Relaxed structures from a DFT study of gaseous In(NH2); name: amidoindium

They can include metastable forms and fragments. An ion may have rearranged or come apart. Learned potentials proposed many of the starting structures.

The neutral form of In(NH2) (2 H, 1 In and 1 N atoms, singlet), relaxed in ωB97X-D3(BJ):
4
pbc="F F F"
In 0.498 -0.874 1.548
N -0.06 0.106 -0.187
H 0.239 -0.137 -1.122
H -0.677 0.905 -0.239

The cation of In(NH2) (2 H, 1 In and 1 N atoms, charge +1, doublet), relaxed in ωB97X-D3(BJ):
4
pbc="F F F"
In 2.133 0.658 -0.188
N -0.321 -0.099 0.028
H -0.702 -1.021 -0.206
H -1.11 0.462 0.365
